Relaxed crystal structures

Cs4FeO3 (P-1), relaxed in r2SCAN+rVV10:
{"group": "P-1", "cell": {"a": 6.972, "b": 7.04, "c": 9.887, "alpha": 80.81, "beta": 71.14, "gamma": 64.22}, "sites": [["Cs", "2i", 0.0189, 0.2595, 0.4058], ["Cs", "2i", 0.2066, 0.2021, 0.0098], ["Cs", "2i", 0.266, 0.6515, 0.1473], ["Cs", "2i", 0.4456, 0.2115, 0.6207], ["Fe", "2i", 0.3152, 0.7943, 0.7632], ["O", "2i", 0.1347, 0.0143, 0.6669], ["O", "2i", 0.2655, 0.5536, 0.8258], ["O", "2i", 0.4512, 0.1791, 0.2025]]}

Cs5Fe2O6 (C2/m), relaxed in r2SCAN+rVV10:
{"group": "C2/m", "cell": {"a": 7.707, "b": 11.206, "c": 7.252, "beta": 101.25}, "sites": [["Cs", "4g", 0, 0.3053, 0], ["Cs", "4h", 0, 0.1707, 0.5], ["Cs", "2d", 0.5, 0, 0.5], ["Fe", "4i", 0.14, 0, 0.1288], ["O", "4i", 0.108, 0, 0.863], ["O", "8j", 0.2441, 0.1297, 0.2421]]}

Cs5FeO4 (Cmc21), relaxed in r2SCAN+rVV10:
{"group": "Cmc2_1", "cell": {"a": 9.502, "b": 15.499, "c": 7.25}, "sites": [["Cs", "4a", 0, 0.1282, 0], ["Cs", "8b", 0.1852, 0.2643, 0.3565], ["Cs", "8b", 0.2081, 0.4486, 0.038], ["Fe", "4a", 0, 0.3242, 0.7479], ["O", "4a", 0, 0.2074, 0.6624], ["O", "4a", 0, 0.3123, 0.0115], ["O", "8b", 0.1675, 0.3812, 0.674]]}

Cs4Fe2O5 (C2), relaxed in r2SCAN+rVV10:
{"group": "C2", "cell": {"a": 9.935, "b": 5.883, "c": 8.178, "beta": 92.22}, "sites": [["Fe", "4c", 0.3353, 0, 0.0832], ["O", "4c", 0.347, 0.0384, 0.3066], ["O", "2a", 0, 0.406, 0], ["O", "4c", 0.2917, 0.2761, 0.9772], ["Cs", "4c", -0.005, 0.9939, 0.2129], ["Cs", "4c", 0.6618, 0.9939, 0.3504]]}

Cs6Fe4O9 (C2), relaxed in r2SCAN+rVV10:
{"group": "C2", "cell": {"a": 10.029, "b": 5.914, "c": 13.567, "beta": 106.1}, "sites": [["O", "2a", 0, 0.07, 0], ["Fe", "4c", 0.0448, 0.0142, 0.1398], ["Fe", "4c", 0.7479, 0.0131, 0.2389], ["O", "4c", 0.8131, 0.0596, 0.3775], ["O", "4c", 0.8894, 0.9308, 0.1798], ["O", "4c", 0.6721, 0.2796, 0.1713], ["O", "4c", 0.118, 0.2776, 0.2087], ["Cs", "4c", 0.4281, 1.0073, 0.3071], ["Cs", "4c", 0.1299, 1.0054, 0.4087], ["Cs", "4c", 0.3442, 0.0127, 0.0341]]}

Cs2FeO4 (P-3m1), relaxed in r2SCAN+rVV10:
{"group": "P-3m1", "cell": {"a": 6.344, "c": 8.424}, "sites": [["Cs", "1a", 0, 0, 0], ["Cs", "1b", 0, 0, 0.5], ["Cs", "2d", "1/3", "2/3", 0.8251], ["Fe", "2d", "1/3", "2/3", 0.2935], ["O", "2d", "1/3", "2/3", 0.4855], ["O", "6i", 0.1935, 0.8065, 0.2237]]}

Cs6Fe4O9 (C2), relaxed in r2SCAN:
{"group": "C2", "cell": {"a": 10.132, "b": 5.95, "c": 13.655, "beta": 105.86}, "sites": [["O", "2a", 0, 0.066, 0], ["Fe", "4c", 0.0443, 0.0119, 0.1394], ["Fe", "4c", 0.747, 0.0106, 0.2388], ["O", "4c", 0.8119, 0.0572, 0.3763], ["O", "4c", 0.8885, 0.9366, 0.1792], ["O", "4c", 0.6672, 0.2736, 0.1714], ["O", "4c", 0.1212, 0.2717, 0.2081], ["Cs", "4c", 0.425, 0.0034, 0.3026], ["Cs", "4c", 0.1282, 0.0025, 0.4086], ["Cs", "4c", 0.3431, 0.0114, 0.0313]]}
